Relaxed structures from a DFT study of an adlayer of MoCp on Mo(110)

They can include metastable forms and reference structures, such as a clean host or a free molecule. Learned potentials proposed many of the starting structures, and made any amorphous part.

A slab (C20H20Mo104), relaxed in rev-vdW-DF2 with the first 50 atoms held:
144
Lattice="13.6343 0 0 -4.5448 12.8545 0 0 0 25" pbc="T T F"
Mo 0 0 6
Mo 2.727 0 6
Mo 5.454 0 6
Mo 8.181 0 6
Mo 10.907 0 6
Mo -0.909 2.571 6
Mo 1.818 2.571 6
Mo 4.545 2.571 6
Mo 7.272 2.571 6
Mo 9.998 2.571 6
Mo -1.818 5.142 6
Mo 0.909 5.142 6
Mo 3.636 5.142 6
Mo 6.363 5.142 6
Mo 9.089 5.142 6
Mo -2.727 7.713 6
Mo 0 7.713 6
Mo 2.727 7.713 6
Mo 5.454 7.713 6
Mo 8.181 7.713 6
Mo -3.636 10.284 6
Mo -0.909 10.284 6
Mo 1.818 10.284 6
Mo 4.545 10.284 6
Mo 7.272 10.284 6
Mo 0.909 1.286 8.226
Mo 3.636 1.286 8.226
Mo 6.363 1.286 8.226
Mo 9.089 1.286 8.226
Mo 11.816 1.286 8.226
Mo 0 3.856 8.226
Mo 2.727 3.856 8.226
Mo 5.454 3.856 8.226
Mo 8.181 3.856 8.226
Mo 10.907 3.856 8.226
Mo -0.909 6.427 8.226
Mo 1.818 6.427 8.226
Mo 4.545 6.427 8.226
Mo 7.272 6.427 8.226
Mo 9.999 6.427 8.226
Mo -1.818 8.998 8.226
Mo 0.909 8.998 8.226
Mo 3.636 8.998 8.226
Mo 6.363 8.998 8.226
Mo 9.089 8.998 8.226
Mo -2.727 11.569 8.226
Mo 0 11.569 8.226
Mo 2.727 11.569 8.226
Mo 5.454 11.569 8.226
Mo 8.181 11.569 8.226
Mo 1.822 2.574 10.447
Mo 4.559 2.586 10.438
Mo 9.999 2.594 10.443
Mo 12.718 2.577 10.448
Mo 9.095 5.18 10.439
Mo 2.727 7.713 10.44
Mo 9.993 10.246 10.439
Mo 0.894 12.84 10.438
Mo 6.37 12.849 10.448
Mo 9.089 12.832 10.443
Mo 3.632 12.852 10.446
Mo 7.253 2.584 10.451
Mo -1.803 5.145 10.454
Mo 0.918 5.149 10.451
Mo 3.658 5.134 10.453
Mo 6.373 5.144 10.481
Mo -0.018 7.727 10.475
Mo 5.472 7.698 10.475
Mo 8.182 7.713 10.452
Mo 10.906 7.713 10.452
Mo -0.92 10.281 10.481
Mo 1.796 10.291 10.453
Mo 4.536 10.276 10.451
Mo 7.256 10.281 10.454
Mo -1.799 12.841 10.451
Mo 0.824 1.265 12.62
Mo 3.657 1.3 12.631
Mo 6.341 1.27 12.63
Mo 9.174 1.306 12.62
Mo 11.816 1.285 12.615
Mo 2.723 3.84 12.644
Mo 8.245 3.836 12.648
Mo 10.949 3.854 12.596
Mo -0.88 6.406 12.581
Mo 1.802 6.43 12.599
Mo 4.468 6.43 12.602
Mo 10.006 6.418 12.563
Mo 0.986 8.996 12.602
Mo 3.652 8.995 12.599
Mo 6.334 9.019 12.581
Mo 9.082 9.007 12.563
Mo -2.791 11.589 12.648
Mo 2.731 11.585 12.644
Mo 8.139 11.571 12.596
Mo 0 3.861 12.672
Mo 7.293 6.404 12.728
Mo -1.839 9.021 12.728
Mo 5.453 11.563 12.671
Mo 5.476 3.853 12.776
Mo -0.023 11.573 12.777
Mo 7.335 2.607 14.534
C 5.592 5.602 14.498
C -0.137 9.824 14.498
Mo -1.882 12.817 14.534
Mo 8.28 0.122 14.587
Mo 1.716 2.449 14.587
H 4.637 6.193 14.683
H 0.819 9.234 14.684
C 6.838 6.259 14.966
C -1.382 9.166 14.966
C 5.586 4.228 15.125
H 6.913 7.343 15.117
H -1.456 8.082 15.117
C -0.132 11.198 15.125
H 4.635 3.772 15.409
H 0.818 11.656 15.41
C 7.514 5.359 15.83
C -2.059 10.065 15.83
H 0.043 4.672 15.91
H 5.365 10.73 15.927
C 6.755 4.181 16.015
C -1.301 11.243 16.015
C 0.672 3.842 16.224
C 4.761 11.58 16.235
H 10.8 0.393 16.311
H 12.856 2.137 16.34
C 9.776 0.054 16.442
H 2.697 4.791 16.39
H 8.434 5.596 16.364
H -2.979 9.826 16.364
H 2.714 10.686 16.434
C 0.238 2.506 16.456
C 2.075 3.903 16.473
C 3.359 11.559 16.496
C 8.665 0.861 16.83
C 1.373 1.733 16.844
C 7.506 0.024 16.866
C 2.509 2.6 16.858
H 6.824 3.557 16.915
H -1.371 11.867 16.915
H 8.717 1.909 17.123
H 3.523 2.317 17.135
H 6.502 0.334 17.151
H 1.35 0.689 17.155

A slab (C20H20Mo104), relaxed in rev-vdW-DF2 with the first 50 atoms held:
144
Lattice="13.6343 0 0 -4.5448 12.8545 0 0 0 25" pbc="T T F"
Mo 0 0 6
Mo 2.727 0 6
Mo 5.454 0 6
Mo 8.181 0 6
Mo 10.907 0 6
Mo -0.909 2.571 6
Mo 1.818 2.571 6
Mo 4.545 2.571 6
Mo 7.272 2.571 6
Mo 9.998 2.571 6
Mo -1.818 5.142 6
Mo 0.909 5.142 6
Mo 3.636 5.142 6
Mo 6.363 5.142 6
Mo 9.089 5.142 6
Mo -2.727 7.713 6
Mo 0 7.713 6
Mo 2.727 7.713 6
Mo 5.454 7.713 6
Mo 8.181 7.713 6
Mo -3.636 10.284 6
Mo -0.909 10.284 6
Mo 1.818 10.284 6
Mo 4.545 10.284 6
Mo 7.272 10.284 6
Mo 0.909 1.286 8.226
Mo 3.636 1.286 8.226
Mo 6.363 1.286 8.226
Mo 9.089 1.286 8.226
Mo 11.816 1.286 8.226
Mo 0 3.856 8.226
Mo 2.727 3.856 8.226
Mo 5.454 3.856 8.226
Mo 8.181 3.856 8.226
Mo 10.907 3.856 8.226
Mo -0.909 6.427 8.226
Mo 1.818 6.427 8.226
Mo 4.545 6.427 8.226
Mo 7.272 6.427 8.226
Mo 9.999 6.427 8.226
Mo -1.818 8.998 8.226
Mo 0.909 8.998 8.226
Mo 3.636 8.998 8.226
Mo 6.363 8.998 8.226
Mo 9.089 8.998 8.226
Mo -2.727 11.569 8.226
Mo 0 11.569 8.226
Mo 2.727 11.569 8.226
Mo 5.454 11.569 8.226
Mo 8.181 11.569 8.226
Mo 1.822 2.574 10.447
Mo 4.559 2.586 10.438
Mo 9.999 2.594 10.442
Mo 12.718 2.577 10.448
Mo 9.095 5.18 10.439
Mo 2.727 7.713 10.44
Mo 9.993 10.246 10.439
Mo 0.894 12.84 10.437
Mo 6.37 12.849 10.447
Mo 9.089 12.832 10.443
Mo 3.632 12.852 10.446
Mo 7.253 2.584 10.451
Mo -1.803 5.145 10.454
Mo 0.918 5.149 10.451
Mo 3.658 5.134 10.453
Mo 6.373 5.144 10.481
Mo -0.018 7.727 10.475
Mo 5.472 7.698 10.475
Mo 8.182 7.713 10.452
Mo 10.906 7.713 10.452
Mo -0.92 10.281 10.482
Mo 1.796 10.292 10.454
Mo 4.536 10.276 10.451
Mo 7.256 10.281 10.454
Mo -1.799 12.841 10.451
Mo 0.824 1.265 12.621
Mo 3.657 1.301 12.631
Mo 6.34 1.269 12.629
Mo 9.173 1.304 12.619
Mo 11.816 1.286 12.615
Mo 2.723 3.84 12.643
Mo 8.246 3.836 12.648
Mo 10.949 3.854 12.596
Mo -0.88 6.406 12.581
Mo 1.802 6.43 12.598
Mo 4.468 6.43 12.602
Mo 10.006 6.418 12.563
Mo 0.986 8.996 12.602
Mo 3.652 8.994 12.6
Mo 6.334 9.019 12.581
Mo 9.082 9.008 12.563
Mo -2.791 11.589 12.649
Mo 2.73 11.583 12.644
Mo 8.139 11.572 12.596
Mo 0 3.861 12.672
Mo 7.293 6.403 12.728
Mo -1.839 9.021 12.728
Mo 5.453 11.563 12.67
Mo 5.477 3.853 12.775
Mo -0.023 11.573 12.777
Mo 7.335 2.606 14.534
C 5.593 5.6 14.497
C -0.137 9.825 14.499
Mo -1.882 12.818 14.534
Mo 8.275 0.121 14.587
Mo 1.716 2.45 14.588
H 4.638 6.192 14.683
H 0.819 9.235 14.685
C 6.839 6.257 14.967
C -1.383 9.167 14.966
C 5.587 4.226 15.123
H 6.913 7.341 15.118
H -1.456 8.083 15.117
C -0.133 11.199 15.127
H 4.637 3.769 15.407
H 0.817 11.657 15.412
C 7.514 5.357 15.831
C -2.06 10.066 15.829
H 0.07 4.693 15.914
H 5.347 10.727 15.944
C 6.755 4.18 16.015
C -1.303 11.244 16.016
C 0.693 3.857 16.227
C 4.758 11.591 16.246
H 10.821 0.385 16.276
C 9.794 0.062 16.424
H 12.862 2.166 16.355
H 2.727 4.789 16.382
H 8.433 5.595 16.366
H -2.981 9.827 16.362
C 0.248 2.525 16.464
C 2.097 3.907 16.468
H 2.701 10.729 16.483
C 3.36 11.594 16.524
C 8.698 0.891 16.811
C 1.378 1.743 16.849
C 7.528 0.07 16.876
C 2.522 2.601 16.855
H 6.823 3.556 16.916
H -1.374 11.867 16.916
H 8.769 1.944 17.084
H 3.535 2.311 17.128
H 6.532 0.397 17.169
H 1.348 0.701 17.162

A slab (C25H25Mo105), relaxed in rev-vdW-DF2 with the first 50 atoms held:
155
Lattice="13.6343 0 0 -4.5448 12.8545 0 0 0 25" pbc="T T F"
Mo 0 0 6
Mo 2.727 0 6
Mo 5.454 0 6
Mo 8.181 0 6
Mo 10.907 0 6
Mo -0.909 2.571 6
Mo 1.818 2.571 6
Mo 4.545 2.571 6
Mo 7.272 2.571 6
Mo 9.998 2.571 6
Mo -1.818 5.142 6
Mo 0.909 5.142 6
Mo 3.636 5.142 6
Mo 6.363 5.142 6
Mo 9.089 5.142 6
Mo -2.727 7.713 6
Mo 0 7.713 6
Mo 2.727 7.713 6
Mo 5.454 7.713 6
Mo 8.181 7.713 6
Mo -3.636 10.284 6
Mo -0.909 10.284 6
Mo 1.818 10.284 6
Mo 4.545 10.284 6
Mo 7.272 10.284 6
Mo 0.909 1.286 8.226
Mo 3.636 1.286 8.226
Mo 6.363 1.286 8.226
Mo 9.089 1.286 8.226
Mo 11.816 1.286 8.226
Mo 0 3.856 8.226
Mo 2.727 3.856 8.226
Mo 5.454 3.856 8.226
Mo 8.181 3.856 8.226
Mo 10.907 3.856 8.226
Mo -0.909 6.427 8.226
Mo 1.818 6.427 8.226
Mo 4.545 6.427 8.226
Mo 7.272 6.427 8.226
Mo 9.999 6.427 8.226
Mo -1.818 8.998 8.226
Mo 0.909 8.998 8.226
Mo 3.636 8.998 8.226
Mo 6.363 8.998 8.226
Mo 9.089 8.998 8.226
Mo -2.727 11.569 8.226
Mo 0 11.569 8.226
Mo 2.727 11.569 8.226
Mo 5.454 11.569 8.226
Mo 8.181 11.569 8.226
Mo 10.915 -0.001 10.448
Mo 1.825 2.574 10.442
Mo 4.552 2.577 10.424
Mo 7.255 2.565 10.429
Mo 10 2.594 10.428
Mo 12.718 2.582 10.442
Mo -2.704 7.726 10.449
Mo 2.727 7.71 10.442
Mo 9.991 10.245 10.44
Mo 0.893 12.84 10.437
Mo 9.09 12.828 10.434
Mo 3.661 5.137 10.456
Mo -1.822 5.157 10.454
Mo 0.912 5.165 10.453
Mo 6.372 5.153 10.477
Mo 9.103 5.178 10.462
Mo -0.009 7.733 10.468
Mo 5.474 7.701 10.48
Mo 8.187 7.705 10.471
Mo -0.917 10.288 10.483
Mo 1.8 10.289 10.461
Mo 4.541 10.276 10.461
Mo 7.256 10.275 10.461
Mo -1.802 12.841 10.451
Mo 3.634 12.846 10.457
Mo 0.822 1.24 12.62
Mo 6.345 1.245 12.627
Mo 3.655 1.304 12.627
Mo 9.172 1.299 12.622
Mo 11.819 1.276 12.584
Mo 0.034 3.822 12.607
Mo 2.71 3.824 12.635
Mo 8.179 3.787 12.579
Mo -0.908 6.387 12.65
Mo 1.822 6.425 12.604
Mo 4.493 6.441 12.603
Mo 10.001 6.478 12.642
Mo 0.995 8.993 12.595
Mo 3.667 9.003 12.606
Mo 6.341 9 12.605
Mo 9.074 9.006 12.571
Mo 8.129 11.567 12.597
Mo 5.471 3.824 12.712
Mo 10.934 3.855 12.698
Mo -1.827 9.06 12.709
Mo -2.79 11.586 12.654
Mo 2.73 11.589 12.658
Mo 5.43 11.576 12.687
Mo 7.285 6.371 12.821
Mo -0.017 11.585 12.762
C 5.651 5.503 14.423
C 11.453 5.823 14.525
C -0.069 9.89 14.476
Mo -1.862 12.833 14.541
Mo 8.225 0.192 14.621
Mo 1.69 2.423 14.596
H -0.987 6.143 14.551
Mo 7.308 2.679 14.659
H 11.907 3.569 14.657
Mo 9.056 4.933 14.7
H 4.783 6.192 14.691
H 0.891 9.3 14.659
C -1.304 9.215 14.943
H 4.35 3.714 14.968
C 5.378 4.102 14.975
C 11.241 4.414 14.99
C 6.949 5.943 15.108
C -0.066 11.255 15.116
H -1.28 8.147 15.168
H 10.389 7.636 15.42
H 0.882 11.731 15.376
C 10.578 6.567 15.465
H 6.974 6.975 15.486
C -1.974 10.105 15.832
C -1.218 11.279 16.026
C 6.219 3.858 16.12
H 0.223 4.674 16.149
C 7.274 4.866 16.102
H 5.572 11.113 16.085
H 10.696 0.888 16.27
C 10.596 4.397 16.29
C 4.871 11.904 16.342
C 9.722 0.437 16.443
C 0.815 3.789 16.369
H -2.881 9.858 16.387
H -0.721 2.155 16.482
C 0.318 2.467 16.544
C 2.23 3.758 16.539
H 2.896 4.615 16.481
C 10.204 5.736 16.561
H 2.944 10.789 16.618
C 3.483 11.733 16.624
C 8.516 1.132 16.774
C 1.426 1.61 16.825
C 2.61 2.412 16.826
C 7.471 0.16 16.903
H -1.289 11.902 16.926
H 3.62 2.064 17.037
H 8.437 2.198 17.005
H 5.878 3.359 17.033
H 10.517 3.543 16.96
H 1.353 0.554 17.083
H 7.731 5.124 17.061
H 6.44 0.369 17.181
H 9.68 6.082 17.451

A slab (C25H25Mo105), relaxed in rev-vdW-DF2 with the first 50 atoms held:
155
Lattice="13.6343 0 0 -4.5448 12.8545 0 0 0 25" pbc="T T F"
Mo 0 0 6
Mo 2.727 0 6
Mo 5.454 0 6
Mo 8.181 0 6
Mo 10.907 0 6
Mo -0.909 2.571 6
Mo 1.818 2.571 6
Mo 4.545 2.571 6
Mo 7.272 2.571 6
Mo 9.998 2.571 6
Mo -1.818 5.142 6
Mo 0.909 5.142 6
Mo 3.636 5.142 6
Mo 6.363 5.142 6
Mo 9.089 5.142 6
Mo -2.727 7.713 6
Mo 0 7.713 6
Mo 2.727 7.713 6
Mo 5.454 7.713 6
Mo 8.181 7.713 6
Mo -3.636 10.284 6
Mo -0.909 10.284 6
Mo 1.818 10.284 6
Mo 4.545 10.284 6
Mo 7.272 10.284 6
Mo 0.909 1.286 8.226
Mo 3.636 1.286 8.226
Mo 6.363 1.286 8.226
Mo 9.089 1.286 8.226
Mo 11.816 1.286 8.226
Mo 0 3.856 8.226
Mo 2.727 3.856 8.226
Mo 5.454 3.856 8.226
Mo 8.181 3.856 8.226
Mo 10.907 3.856 8.226
Mo -0.909 6.427 8.226
Mo 1.818 6.427 8.226
Mo 4.545 6.427 8.226
Mo 7.272 6.427 8.226
Mo 9.999 6.427 8.226
Mo -1.818 8.998 8.226
Mo 0.909 8.998 8.226
Mo 3.636 8.998 8.226
Mo 6.363 8.998 8.226
Mo 9.089 8.998 8.226
Mo -2.727 11.569 8.226
Mo 0 11.569 8.226
Mo 2.727 11.569 8.226
Mo 5.454 11.569 8.226
Mo 8.181 11.569 8.226
Mo 10.915 -0.001 10.449
Mo 1.825 2.574 10.441
Mo 4.552 2.577 10.424
Mo 7.255 2.564 10.429
Mo 9.999 2.593 10.429
Mo 12.718 2.582 10.441
Mo -2.704 7.726 10.449
Mo 2.726 7.709 10.442
Mo 9.991 10.245 10.44
Mo 0.893 12.84 10.438
Mo 9.09 12.828 10.434
Mo 3.66 5.137 10.456
Mo -1.823 5.157 10.454
Mo 0.912 5.165 10.453
Mo 6.372 5.153 10.477
Mo 9.103 5.178 10.462
Mo -0.009 7.733 10.468
Mo 5.474 7.701 10.48
Mo 8.187 7.705 10.471
Mo -0.917 10.288 10.483
Mo 1.799 10.288 10.461
Mo 4.54 10.276 10.461
Mo 7.255 10.276 10.461
Mo -1.802 12.841 10.451
Mo 3.633 12.845 10.457
Mo 0.821 1.241 12.619
Mo 6.344 1.245 12.627
Mo 3.654 1.304 12.627
Mo 9.172 1.299 12.624
Mo 11.819 1.275 12.585
Mo 0.033 3.823 12.607
Mo 2.71 3.824 12.635
Mo 8.178 3.788 12.578
Mo 1.822 6.425 12.604
Mo 4.493 6.441 12.603
Mo 10.001 6.477 12.642
Mo 0.994 8.994 12.595
Mo 3.666 9.004 12.606
Mo 6.341 9 12.605
Mo 9.074 9.006 12.571
Mo 8.128 11.567 12.598
Mo 5.471 3.824 12.712
Mo 10.933 3.854 12.697
Mo -0.909 6.386 12.65
Mo -1.828 9.059 12.709
Mo -2.791 11.586 12.653
Mo 2.73 11.59 12.659
Mo 5.43 11.576 12.688
Mo 7.285 6.371 12.821
Mo -0.019 11.584 12.762
C 5.651 5.503 14.424
C 11.451 5.821 14.526
C -0.072 9.889 14.475
Mo -1.865 12.832 14.54
Mo 8.223 0.194 14.623
Mo 1.688 2.424 14.596
H -0.988 6.141 14.55
Mo 7.311 2.68 14.659
H 11.906 3.566 14.653
Mo 9.057 4.932 14.701
H 4.783 6.192 14.692
H 0.888 9.302 14.66
C -1.306 9.213 14.943
H 4.35 3.714 14.968
C 5.378 4.102 14.974
C 11.241 4.41 14.989
C 6.95 5.942 15.108
C -0.073 11.256 15.114
H -1.28 8.145 15.168
H 10.39 7.631 15.427
H 0.874 11.734 15.374
C 10.579 6.563 15.47
H 6.974 6.974 15.486
C -1.979 10.102 15.831
C -1.225 11.277 16.025
C 6.219 3.857 16.12
H 0.223 4.684 16.136
C 7.274 4.865 16.102
H 5.448 11.037 16.139
H 10.676 0.786 16.338
C 10.596 4.39 16.289
C 0.815 3.8 16.361
H -2.885 9.852 16.386
C 4.775 11.857 16.378
C 9.68 0.376 16.485
H -0.722 2.166 16.483
C 0.318 2.478 16.544
C 2.229 3.77 16.531
H 2.895 4.627 16.468
C 10.205 5.729 16.564
H 2.797 10.823 16.603
C 3.373 11.745 16.62
C 8.496 1.121 16.785
C 1.426 1.624 16.829
C 2.61 2.426 16.825
C 7.407 0.195 16.885
H -1.298 11.901 16.924
H 3.619 2.079 17.038
H 8.455 2.191 17.011
H 5.879 3.358 17.032
H 10.517 3.534 16.955
H 6.38 0.445 17.139
H 1.353 0.569 17.093
H 7.731 5.122 17.061
H 9.683 6.073 17.455

A slab (C25H25Mo105), relaxed in rev-vdW-DF2 with the first 50 atoms held:
155
Lattice="13.6343 0 0 -4.5448 12.8545 0 0 0 25" pbc="T T F"
Mo 0 0 6
Mo 2.727 0 6
Mo 5.454 0 6
Mo 8.181 0 6
Mo 10.907 0 6
Mo -0.909 2.571 6
Mo 1.818 2.571 6
Mo 4.545 2.571 6
Mo 7.272 2.571 6
Mo 9.998 2.571 6
Mo -1.818 5.142 6
Mo 0.909 5.142 6
Mo 3.636 5.142 6
Mo 6.363 5.142 6
Mo 9.089 5.142 6
Mo -2.727 7.713 6
Mo 0 7.713 6
Mo 2.727 7.713 6
Mo 5.454 7.713 6
Mo 8.181 7.713 6
Mo -3.636 10.284 6
Mo -0.909 10.284 6
Mo 1.818 10.284 6
Mo 4.545 10.284 6
Mo 7.272 10.284 6
Mo 0.909 1.286 8.226
Mo 3.636 1.286 8.226
Mo 6.363 1.286 8.226
Mo 9.089 1.286 8.226
Mo 11.816 1.286 8.226
Mo 0 3.856 8.226
Mo 2.727 3.856 8.226
Mo 5.454 3.856 8.226
Mo 8.181 3.856 8.226
Mo 10.907 3.856 8.226
Mo -0.909 6.427 8.226
Mo 1.818 6.427 8.226
Mo 4.545 6.427 8.226
Mo 7.272 6.427 8.226
Mo 9.999 6.427 8.226
Mo -1.818 8.998 8.226
Mo 0.909 8.998 8.226
Mo 3.636 8.998 8.226
Mo 6.363 8.998 8.226
Mo 9.089 8.998 8.226
Mo -2.727 11.569 8.226
Mo 0 11.569 8.226
Mo 2.727 11.569 8.226
Mo 5.454 11.569 8.226
Mo 8.181 11.569 8.226
Mo 10.927 0.017 10.427
Mo 0.913 5.115 10.441
Mo 6.352 5.17 10.448
Mo -0.006 7.699 10.448
Mo 10.889 7.709 10.433
Mo -0.891 10.277 10.449
Mo 4.572 10.287 10.446
Mo 7.276 10.308 10.445
Mo 9.994 10.275 10.449
Mo -1.811 12.842 10.433
Mo 0.005 0.002 10.456
Mo 5.446 0.013 10.46
Mo 8.181 0 10.461
Mo 1.825 2.543 10.452
Mo -0.904 2.572 10.462
Mo 4.549 2.57 10.485
Mo 7.256 2.59 10.46
Mo 9.997 2.574 10.451
Mo -1.816 5.139 10.459
Mo 3.617 5.132 10.47
Mo 9.075 5.147 10.465
Mo 2.717 7.706 10.459
Mo 5.464 7.714 10.467
Mo 8.17 7.726 10.473
Mo 1.835 10.277 10.463
Mo 9.116 1.301 12.538
Mo 0.914 1.283 12.59
Mo 11.812 1.286 12.57
Mo -0.008 3.847 12.578
Mo 8.198 3.862 12.573
Mo 10.898 3.864 12.598
Mo -0.9 6.39 12.552
Mo 10.01 6.435 12.56
Mo -1.85 9.023 12.588
Mo 9.104 9.02 12.594
Mo 0.003 11.538 12.599
Mo -2.716 11.602 12.572
Mo 2.779 11.563 12.598
Mo 8.203 11.571 12.568
Mo 3.611 1.287 12.687
Mo 6.34 1.277 12.716
Mo 2.708 3.846 12.703
Mo 5.482 3.887 12.681
Mo 1.79 6.41 12.688
Mo 4.526 6.404 12.69
Mo 7.258 6.465 12.735
Mo 0.851 8.976 12.728
Mo 3.647 9.01 12.663
Mo 6.392 9.028 12.701
Mo 5.479 11.558 12.664
H 6.993 0.414 14.456
C -0.525 9.063 14.523
H 8.239 6.062 14.567
H -1.65 9.296 14.596
C 0.397 10.213 14.607
Mo 4.731 2.576 14.693
Mo 2.679 8.052 14.705
H -0.121 11.225 14.656
Mo 3.451 5.119 14.83
Mo 5.444 7.579 14.782
Mo 4.5 10.314 14.756
C 6.386 1.122 15.129
H 6.894 12.391 15.091
H 0.798 3.493 15.197
C 7.445 6.534 15.229
H 8.992 0.625 15.336
H 7.774 2.88 15.37
C -0.008 8.057 15.433
H -0.556 7.137 15.633
H 8.275 8.595 15.577
C 6.056 11.96 15.637
C 6.91 2.323 15.73
H 6.175 4.769 15.719
C 1.398 9.887 15.652
C 1.586 4.002 15.752
C 4.765 12.536 15.773
C 7.568 7.819 15.864
H 0.208 12.593 15.87
C 5.326 0.649 15.991
C 6.469 5.784 15.955
H 0.727 6.01 16.101
H 2.931 2.297 16.215
C 1.048 8.608 16.207
H 1.918 10.654 16.209
C 2.779 3.383 16.25
C 1.538 5.323 16.259
C 6.106 10.793 16.443
H 7.001 10.204 16.576
C 4.019 11.732 16.672
C 6.176 2.576 16.912
C 6.647 7.846 16.946
C 5.964 6.61 16.994
H 3.012 11.957 17.016
C 5.221 1.548 17.078
C 3.446 4.346 17.088
C 2.686 5.54 17.073
C 4.84 10.648 17.094
H 1.407 8.21 17.159
H 6.345 3.415 17.583
H 2.924 6.457 17.606
H 4.353 4.175 17.655
H 5.206 6.343 17.723
H 6.499 8.65 17.657
H 4.559 9.876 17.807
H 4.494 1.48 17.885

A slab (C25H25Mo105), relaxed in rev-vdW-DF2 with the first 50 atoms held:
155
Lattice="13.6343 0 0 -4.5448 12.8545 0 0 0 25" pbc="T T F"
Mo 0 0 6
Mo 2.727 0 6
Mo 5.454 0 6
Mo 8.181 0 6
Mo 10.907 0 6
Mo -0.909 2.571 6
Mo 1.818 2.571 6
Mo 4.545 2.571 6
Mo 7.272 2.571 6
Mo 9.998 2.571 6
Mo -1.818 5.142 6
Mo 0.909 5.142 6
Mo 3.636 5.142 6
Mo 6.363 5.142 6
Mo 9.089 5.142 6
Mo -2.727 7.713 6
Mo 0 7.713 6
Mo 2.727 7.713 6
Mo 5.454 7.713 6
Mo 8.181 7.713 6
Mo -3.636 10.284 6
Mo -0.909 10.284 6
Mo 1.818 10.284 6
Mo 4.545 10.284 6
Mo 7.272 10.284 6
Mo 0.909 1.286 8.226
Mo 3.636 1.286 8.226
Mo 6.363 1.286 8.226
Mo 9.089 1.286 8.226
Mo 11.816 1.286 8.226
Mo 0 3.856 8.226
Mo 2.727 3.856 8.226
Mo 5.454 3.856 8.226
Mo 8.181 3.856 8.226
Mo 10.907 3.856 8.226
Mo -0.909 6.427 8.226
Mo 1.818 6.427 8.226
Mo 4.545 6.427 8.226
Mo 7.272 6.427 8.226
Mo 9.999 6.427 8.226
Mo -1.818 8.998 8.226
Mo 0.909 8.998 8.226
Mo 3.636 8.998 8.226
Mo 6.363 8.998 8.226
Mo 9.089 8.998 8.226
Mo -2.727 11.569 8.226
Mo 0 11.569 8.226
Mo 2.727 11.569 8.226
Mo 5.454 11.569 8.226
Mo 8.181 11.569 8.226
Mo 2.747 0.006 10.422
Mo 8.167 0.003 10.448
Mo 4.559 2.587 10.441
Mo 9.997 2.592 10.44
Mo 12.716 2.57 10.447
Mo 9.099 5.178 10.441
Mo 2.735 7.714 10.445
Mo 8.156 7.707 10.441
Mo 9.985 10.264 10.436
Mo 0.898 12.846 10.428
Mo 9.089 12.832 10.414
Mo 1.824 2.581 10.457
Mo 7.255 2.586 10.458
Mo -1.8 5.146 10.459
Mo 0.917 5.146 10.466
Mo 3.657 5.138 10.464
Mo 6.371 5.14 10.479
Mo -2.727 7.709 10.46
Mo -0.012 7.724 10.478
Mo 5.47 7.687 10.467
Mo -0.914 10.272 10.474
Mo 1.798 10.292 10.455
Mo 4.551 10.268 10.469
Mo 7.257 10.275 10.464
Mo 6.373 12.839 10.456
Mo 0.819 1.251 12.602
Mo 3.646 1.319 12.628
Mo 6.323 1.26 12.625
Mo 9.161 1.325 12.639
Mo 11.804 1.31 12.584
Mo 10.969 3.856 12.602
Mo -0.876 6.419 12.607
Mo 1.795 6.416 12.607
Mo 4.484 6.433 12.605
Mo 10.034 6.411 12.581
Mo 0.964 8.985 12.612
Mo 3.618 8.984 12.58
Mo 9.12 8.95 12.607
Mo -2.761 11.6 12.559
Mo 0.031 3.845 12.688
Mo 2.727 3.825 12.671
Mo 8.247 3.831 12.662
Mo 7.303 6.399 12.685
Mo 6.412 9.017 12.7
Mo 8.142 11.528 12.714
Mo -0.029 11.594 12.723
Mo 2.735 11.594 12.657
Mo 5.393 11.617 12.652
Mo 5.475 3.85 12.756
Mo -1.813 9.016 12.796
C -0.216 9.908 14.437
C 6.614 10.79 14.411
C 5.624 5.558 14.472
Mo 8.222 0.174 14.646
Mo 1.765 2.314 14.63
Mo 7.294 2.586 14.557
Mo -3.619 10.402 14.55
H 5.686 11.467 14.602
Mo -1.919 12.697 14.646
H 4.721 6.228 14.678
H 0.654 9.227 14.711
C 6.93 6.094 14.926
H 7.153 7.164 14.969
C 6.468 9.443 15.01
C 0.022 11.307 15.007
C 7.867 11.382 15.034
H 1.043 11.709 15.02
C 5.516 4.2 15.123
H 5.496 8.94 15.105
C -1.525 9.449 15.081
H 4.533 3.781 15.348
H 7.883 12.452 15.271
H -1.555 8.415 15.45
C 7.505 5.184 15.844
C 7.491 9.269 15.973
C 8.312 10.411 16.045
C 6.629 4.096 16.069
H 0.073 4.444 16.089
C -1.884 10.506 16.08
C -0.846 11.512 16.147
H 12.814 1.905 16.232
C 0.2 2.23 16.421
C 0.669 3.573 16.35
H 8.438 5.364 16.38
H 10.589 0.44 16.617
H 7.577 8.412 16.642
H 4.836 10.873 16.623
C 9.518 0.256 16.657
C 2.061 3.573 16.655
H 2.705 4.449 16.68
C 4.337 11.838 16.665
C 2.933 12.041 16.74
C 7.233 0.593 16.805
C 8.503 1.258 16.75
C 1.306 1.393 16.769
H 2.18 11.259 16.783
H 6.259 1.06 16.939
C 2.458 2.229 16.927
H 8.693 2.325 16.874
H 8.892 10.673 16.935
H 1.252 0.322 16.982
H 6.611 3.502 16.988
H -2.45 10.25 16.983
H -0.56 12.046 17.057
H 3.448 1.902 17.24
